Relaxed surfaces of Ni2SiP3 (P21)

Miller indices refer to the conventional cell with roughly a = 5.5 Å, b = 5.5 Å, c = 5.5 Å, beta = 90.0°. A slab's termination, or an adsorbate's site, needn't be the most stable one. Unless it was free, the lattice is the bulk crystal's, which may come from another functional.

A (001) slab (8 Ni, 12 P and 4 Si atoms), relaxed in r2SCAN:
24
Lattice="5.5235 0 0 0 5.5253 0 0 0 23.2717" pbc="T T F"
P 0.789 4.675 7.213
Si 1.995 1.949 7.738
Ni 5.506 2.749 7.795
Ni 2.757 5.437 7.806
P 4.875 0.609 8.13
P 3.505 3.461 8.105
P 2.014 0.733 9.808
P 0.609 3.549 9.768
Ni 2.699 2.803 10.189
Ni 5.472 0.101 10.328
P 4.782 2.196 10.847
Si 3.396 4.888 10.909
Si 1.932 2.125 12.363
P 0.545 4.958 12.425
Ni 5.379 2.864 12.944
Ni 2.628 0.041 13.083
P 4.719 0.787 13.503
P 3.313 3.495 13.464
P 0.453 3.372 15.141
P 1.823 0.699 15.166
Ni 2.57 2.674 15.466
Si 3.332 4.712 15.534
Ni 5.345 5.512 15.476
P 4.538 1.912 16.059

A (001) slab with C added as an adsorbate (1 C, 16 Ni, 24 P and 8 Si atoms), relaxed in r2SCAN with the first 24 atoms held:
49
Lattice="5.5235 5.5253 0 -5.5235 5.5253 0 0 0 23.2717" pbc="T T F"
P 0.789 4.675 5.963
P 0.789 10.2 5.963
Ni -0.018 2.749 6.545
Si -3.528 7.474 6.488
Si 1.995 7.474 6.488
Ni -0.018 8.274 6.545
Ni -2.766 5.437 6.556
Ni 2.757 5.437 6.556
P -2.019 3.461 6.855
P -0.649 6.134 6.88
P 4.875 6.134 6.88
P -2.019 8.986 6.855
P 0.609 3.549 8.518
P 0.609 9.075 8.518
P -3.509 6.258 8.558
P 2.014 6.258 8.558
Ni 2.699 2.803 8.939
Ni 2.699 8.329 8.939
Ni -0.051 0.101 9.078
Ni -0.051 5.626 9.078
P -0.742 2.196 9.597
P -0.742 7.721 9.597
Si -2.128 4.888 9.659
Si 3.396 4.888 9.659
Si 1.948 2.069 11.025
Si 1.914 7.654 11.086
P 0.511 4.972 11.16
P 0.533 10.499 11.246
Ni -0.173 2.82 11.729
Ni -0.17 8.378 11.727
Ni -2.881 5.568 11.829
Ni 2.571 5.586 11.768
P 3.315 3.554 12.117
P -2.274 3.501 12.275
P -0.828 6.294 12.282
P 4.634 6.271 12.32
Ni 1.805 2.26 13.3
P -0.011 3.373 13.886
P 1.794 6.038 13.936
P 0.278 8.95 13.991
Ni 2.368 8.235 14.244
Si 3.136 4.224 14.314
Si -2.483 4.885 14.288
Ni -0.322 5.5 14.278
Ni 5.087 5.527 14.382
P -1.295 1.936 14.956
C -2.552 7.94 14.996
P -3.77 6.563 15.143
P -0.859 7.399 15.105

A (001) slab with C added as an adsorbate (1 C, 16 Ni, 24 P and 8 Si atoms), relaxed in r2SCAN with the first 24 atoms held:
49
Lattice="5.5235 5.5253 0 -5.5235 5.5253 0 0 0 23.2717" pbc="T T F"
P 0.789 4.675 5.963
P 0.789 10.2 5.963
Ni -0.018 2.749 6.545
Si -3.528 7.474 6.488
Si 1.995 7.474 6.488
Ni -0.018 8.274 6.545
Ni -2.766 5.437 6.556
Ni 2.757 5.437 6.556
P -2.019 3.461 6.855
P -0.649 6.134 6.88
P 4.875 6.134 6.88
P -2.019 8.986 6.855
P 0.609 3.549 8.518
P 0.609 9.075 8.518
P -3.509 6.258 8.558
P 2.014 6.258 8.558
Ni 2.699 2.803 8.939
Ni 2.699 8.329 8.939
Ni -0.051 0.101 9.078
Ni -0.051 5.626 9.078
P -0.742 2.196 9.597
P -0.742 7.721 9.597
Si -2.128 4.888 9.659
Si 3.396 4.888 9.659
Si 1.942 2.117 11.092
Si 1.953 7.674 11.117
P 0.565 10.469 11.146
P 0.53 4.957 11.171
Ni -0.149 2.848 11.711
Ni -0.137 8.401 11.713
Ni -2.893 5.564 11.826
Ni 2.633 5.568 11.82
P 3.317 3.495 12.213
P 4.742 6.285 12.203
P -2.203 3.487 12.293
P -0.802 6.312 12.262
P 1.762 6.261 13.833
P 0.46 3.375 13.923
P -3.656 6.275 13.878
P 0.393 8.97 13.939
Ni 2.601 2.735 14.251
Si 3.32 4.796 14.27
Ni -0.218 5.536 14.265
Ni 5.326 5.72 14.32
Ni 2.472 8.209 14.339
Si -2.227 4.697 14.358
C -0.386 2.06 14.752
P -0.989 7.485 14.901
P 3.878 7.073 15.732

A (001) slab with O added as an adsorbate (16 Ni, 1 O, 24 P and 8 Si atoms), relaxed in r2SCAN with the first 24 atoms held:
49
Lattice="5.5235 5.5253 0 -5.5235 5.5253 0 0 0 23.2717" pbc="T T F"
P 0.789 4.675 5.963
P 0.789 10.2 5.963
Ni -0.018 2.749 6.545
Si -3.528 7.474 6.488
Si 1.995 7.474 6.488
Ni -0.018 8.274 6.545
Ni -2.766 5.437 6.556
Ni 2.757 5.437 6.556
P -2.019 3.461 6.855
P -0.649 6.134 6.88
P 4.875 6.134 6.88
P -2.019 8.986 6.855
P 0.609 3.549 8.518
P 0.609 9.075 8.518
P -3.509 6.258 8.558
P 2.014 6.258 8.558
Ni 2.699 2.803 8.939
Ni 2.699 8.329 8.939
Ni -0.051 0.101 9.078
Ni -0.051 5.626 9.078
P -0.742 2.196 9.597
P -0.742 7.721 9.597
Si -2.128 4.888 9.659
Si 3.396 4.888 9.659
Si 2.056 2.183 11.181
P -4.936 4.953 11.167
P 0.598 4.954 11.183
Si 2.029 7.68 11.19
Ni -0.065 2.835 11.655
Ni -0.086 8.368 11.66
Ni -2.893 5.547 11.834
Ni 2.634 5.545 11.914
P -0.843 6.32 12.116
P 4.696 6.319 12.136
P -2.067 3.515 12.311
P 3.437 3.526 12.398
P 0.713 8.212 13.806
P 0.693 2.7 13.856
Ni -2.769 7.404 13.925
Ni 2.746 7.405 13.889
P -3.497 5.408 14.121
P 1.894 5.516 14.228
P -0.707 1.046 14.31
P -0.721 6.575 14.308
Ni 0.025 4.615 14.608
Ni 0.126 10.117 14.574
Si -2.003 3.805 14.685
Si -1.784 9.135 14.868
O 2.64 4.723 15.45

A (001) slab with O added as an adsorbate (16 Ni, 1 O, 24 P and 8 Si atoms), relaxed in r2SCAN with the first 24 atoms held:
49
Lattice="5.5235 5.5253 0 -5.5235 5.5253 0 0 0 23.2717" pbc="T T F"
P 0.789 4.675 5.963
P 0.789 10.2 5.963
Ni -0.018 2.749 6.545
Si -3.528 7.474 6.488
Si 1.995 7.474 6.488
Ni -0.018 8.274 6.545
Ni -2.766 5.437 6.556
Ni 2.757 5.437 6.556
P -2.019 3.461 6.855
P -0.649 6.134 6.88
P 4.875 6.134 6.88
P -2.019 8.986 6.855
P 0.609 3.549 8.518
P 0.609 9.075 8.518
P -3.509 6.258 8.558
P 2.014 6.258 8.558
Ni 2.699 2.803 8.939
Ni 2.699 8.329 8.939
Ni -0.051 0.101 9.078
Ni -0.051 5.626 9.078
P -0.742 2.196 9.597
P -0.742 7.721 9.597
Si -2.128 4.888 9.659
Si 3.396 4.888 9.659
Si 1.933 2.132 11.117
Si 1.939 7.659 11.109
P 0.544 4.967 11.183
P 0.559 10.49 11.154
Ni -0.157 2.86 11.721
Ni -0.14 8.403 11.688
Ni -2.885 5.574 11.832
Ni 2.638 5.583 11.834
P -2.207 3.498 12.229
P 3.317 3.507 12.2
P -0.798 6.328 12.246
P 4.732 6.31 12.223
P 0.469 3.42 13.881
P -3.7 6.267 13.885
P 1.821 6.263 13.928
P 0.455 8.932 13.9
Ni 2.576 2.717 14.21
Ni -0.178 5.551 14.229
Ni 5.34 5.562 14.183
Ni 2.562 8.243 14.226
Si -2.2 4.757 14.291
Si 3.332 4.758 14.256
P -0.986 7.476 14.79
P -0.964 2.004 14.883
O -0.765 1.862 16.362

A (001) slab (16 Ni, 24 P and 8 Si atoms), relaxed in r2SCAN with the first 24 atoms held:
48
Lattice="5.5235 5.5253 0 -5.5235 5.5253 0 0 0 23.2717" pbc="T T F"
P 0.789 4.675 5.963
P 0.789 10.2 5.963
Ni -0.018 2.749 6.545
Si -3.528 7.474 6.488
Si 1.995 7.474 6.488
Ni -0.018 8.274 6.545
Ni -2.766 5.437 6.556
Ni 2.757 5.437 6.556
P -2.019 3.461 6.855
P -0.649 6.134 6.88
P 4.875 6.134 6.88
P -2.019 8.986 6.855
P 0.609 3.549 8.518
P 0.609 9.075 8.518
P -3.509 6.258 8.558
P 2.014 6.258 8.558
Ni 2.699 2.803 8.939
Ni 2.699 8.329 8.939
Ni -0.051 0.101 9.078
Ni -0.051 5.626 9.078
P -0.742 2.196 9.597
P -0.742 7.721 9.597
Si -2.128 4.888 9.659
Si 3.396 4.888 9.659
Si 2.018 2.154 11.158
P -4.942 4.96 11.191
P 0.581 4.961 11.191
Si 2.019 7.68 11.158
Ni -0.08 2.841 11.66
Ni -0.08 8.366 11.659
Ni -2.899 5.553 11.863
Ni 2.625 5.554 11.863
P -0.843 6.331 12.154
P 4.681 6.331 12.154
P -2.09 3.503 12.293
P 3.433 3.503 12.291
P 0.68 2.753 13.873
Ni -2.792 7.474 13.929
Ni 2.732 7.474 13.929
P 0.68 8.279 13.872
P -3.537 5.492 14.185
P 1.986 5.492 14.185
P -0.74 1.114 14.339
P -0.74 6.64 14.339
Si -1.988 3.909 14.632
Si 3.535 3.911 14.629
Ni 0.065 4.679 14.626
Ni 0.065 10.204 14.626

A (001) slab with C added as an adsorbate (1 C, 16 Ni, 24 P and 8 Si atoms), relaxed in r2SCAN with the first 24 atoms held:
49
Lattice="5.5235 5.5253 0 -5.5235 5.5253 0 0 0 23.2717" pbc="T T F"
P 0.789 4.675 5.963
P 0.789 10.2 5.963
Ni -0.018 2.749 6.545
Si -3.528 7.474 6.488
Si 1.995 7.474 6.488
Ni -0.018 8.274 6.545
Ni -2.766 5.437 6.556
Ni 2.757 5.437 6.556
P -2.019 3.461 6.855
P -0.649 6.134 6.88
P 4.875 6.134 6.88
P -2.019 8.986 6.855
P 0.609 3.549 8.518
P 0.609 9.075 8.518
P -3.509 6.258 8.558
P 2.014 6.258 8.558
Ni 2.699 2.803 8.939
Ni 2.699 8.329 8.939
Ni -0.051 0.101 9.078
Ni -0.051 5.626 9.078
P -0.742 2.196 9.597
P -0.742 7.721 9.597
Si -2.128 4.888 9.659
Si 3.396 4.888 9.659
Si 1.959 2.096 11.033
Si 1.961 7.69 11.097
P 0.513 4.995 11.154
P 0.535 10.504 11.206
Ni -0.13 2.833 11.728
Ni -0.13 8.369 11.739
Ni 2.579 5.611 11.769
Ni -2.906 5.588 11.927
P 3.375 3.586 12.008
P -2.205 3.5 12.337
P -0.786 6.29 12.335
P 4.649 6.288 12.281
Ni 1.875 2.456 13.358
P -0.007 3.335 13.922
P -3.879 6.009 14.001
P 1.758 6.008 13.97
P 0.385 8.837 13.985
Si 3.25 4.386 14.278
Ni 5.178 5.42 14.289
Ni 2.433 8.072 14.298
Ni -0.308 5.446 14.361
Si -2.31 4.584 14.537
C -2.416 8.139 14.753
P -1.185 1.768 14.984
P -0.926 7.382 15.115

A (001) slab with C added as an adsorbate (1 C, 16 Ni, 24 P and 8 Si atoms), relaxed in r2SCAN with the first 24 atoms held:
49
Lattice="5.5235 5.5253 0 -5.5235 5.5253 0 0 0 23.2717" pbc="T T F"
P 0.789 4.675 5.963
P 0.789 10.2 5.963
Ni -0.018 2.749 6.545
Si -3.528 7.474 6.488
Si 1.995 7.474 6.488
Ni -0.018 8.274 6.545
Ni -2.766 5.437 6.556
Ni 2.757 5.437 6.556
P -2.019 3.461 6.855
P -0.649 6.134 6.88
P 4.875 6.134 6.88
P -2.019 8.986 6.855
P 0.609 3.549 8.518
P 0.609 9.075 8.518
P -3.509 6.258 8.558
P 2.014 6.258 8.558
Ni 2.699 2.803 8.939
Ni 2.699 8.329 8.939
Ni -0.051 0.101 9.078
Ni -0.051 5.626 9.078
P -0.742 2.196 9.597
P -0.742 7.721 9.597
Si -2.128 4.888 9.659
Si 3.396 4.888 9.659
Si 1.975 7.649 11.07
Si 2.022 2.159 11.162
P -4.952 4.981 11.223
P 0.543 5.003 11.185
Ni -0.09 2.87 11.62
Ni -0.08 8.362 11.7
Ni 2.617 5.577 11.841
Ni -2.899 5.592 11.964
P -2.117 3.509 12.11
P 4.658 6.378 12.153
P 3.437 3.537 12.255
P -0.786 6.291 12.417
P 0.536 2.992 13.839
P 0.796 8.647 13.752
Ni -3.02 7.545 13.912
Ni 2.708 7.63 13.886
P -3.75 5.541 14.205
P 1.91 5.697 14.206
P -0.839 1.273 14.334
Ni -0.133 5.119 14.321
Si -2.078 4.121 14.362
Si 3.372 3.969 14.515
Ni -0.126 10.349 14.868
P -1.182 6.932 15.103
C -0.361 8.463 15.054

A (001) slab (16 Ni, 24 P and 8 Si atoms), relaxed in r2SCAN with the first 24 atoms held:
48
Lattice="5.5235 5.5253 0 -5.5235 5.5253 0 0 0 23.2717" pbc="T T F"
P 0.789 4.675 5.963
P 0.789 10.2 5.963
Ni -0.018 2.749 6.545
Si -3.528 7.474 6.488
Si 1.995 7.474 6.488
Ni -0.018 8.274 6.545
Ni -2.766 5.437 6.556
Ni 2.757 5.437 6.556
P -2.019 3.461 6.855
P -0.649 6.134 6.88
P 4.875 6.134 6.88
P -2.019 8.986 6.855
P 0.609 3.549 8.518
P 0.609 9.075 8.518
P -3.509 6.258 8.558
P 2.014 6.258 8.558
Ni 2.699 2.803 8.939
Ni 2.699 8.329 8.939
Ni -0.051 0.101 9.078
Ni -0.051 5.626 9.078
P -0.742 2.196 9.597
P -0.742 7.721 9.597
Si -2.128 4.888 9.659
Si 3.396 4.888 9.659
Si 1.935 2.122 11.112
Si 1.934 7.647 11.112
P 0.546 4.957 11.175
P 0.546 10.482 11.175
Ni -0.142 2.861 11.694
Ni -0.142 8.386 11.694
Ni -2.893 5.564 11.834
Ni 2.63 5.564 11.833
P -2.208 3.493 12.211
P 3.315 3.493 12.211
P -0.802 6.309 12.256
P 4.721 6.309 12.256
P 0.461 3.362 13.89
P -3.693 6.215 13.925
P 1.831 6.215 13.924
P 0.461 8.887 13.89
Ni 2.579 2.666 14.211
Ni -0.17 5.503 14.225
Ni 5.353 5.502 14.225
Ni 2.58 8.191 14.212
Si -2.183 4.704 14.286
Si 3.341 4.703 14.286
P -0.975 1.903 14.81
P -0.976 7.429 14.811
